Relaxed structures: Ag3Sn with Pt on 7 of 18 Ag sites

The cell and atoms relaxed within their starting symmetry. The learned potential PET-MAD chose the sites of any additives.

The crystal (Ag11Pt7Sn6), relaxed in r2SCAN:
24
Lattice="6.928 0.2869 -0.0749 3.4534 7.3003 0.4957 0.521 2.3829 8.9184" pbc="T T T"
Pt 7.782 5.999 0.373
Ag 2.424 3.213 0.538
Sn 6.351 3.523 0.923
Ag 3.988 1.059 1.62
Ag 1.093 0.795 1.735
Sn 9.419 6.186 2.544
Pt 4.177 3.759 2.554
Ag 6.127 5.822 2.688
Pt 8.172 3.711 3.002
Ag 6.165 1.874 3.656
Sn 3.124 1.984 4.338
Pt 7.946 6.949 4.68
Ag 4.852 6.966 4.927
Sn 6.72 4.514 5.165
Ag 3.112 4.728 5.23
Pt 0.996 1.937 6.206
Pt 4.991 2.738 6.196
Sn 9.545 7.52 6.906
Ag 6.599 7.486 7.184
Pt 8.115 5.162 7.359
Ag 4.894 5.32 7.461
Sn 2.973 2.922 7.95
Ag 6.554 3.239 8.525
Ag 4.732 7.921 9.243
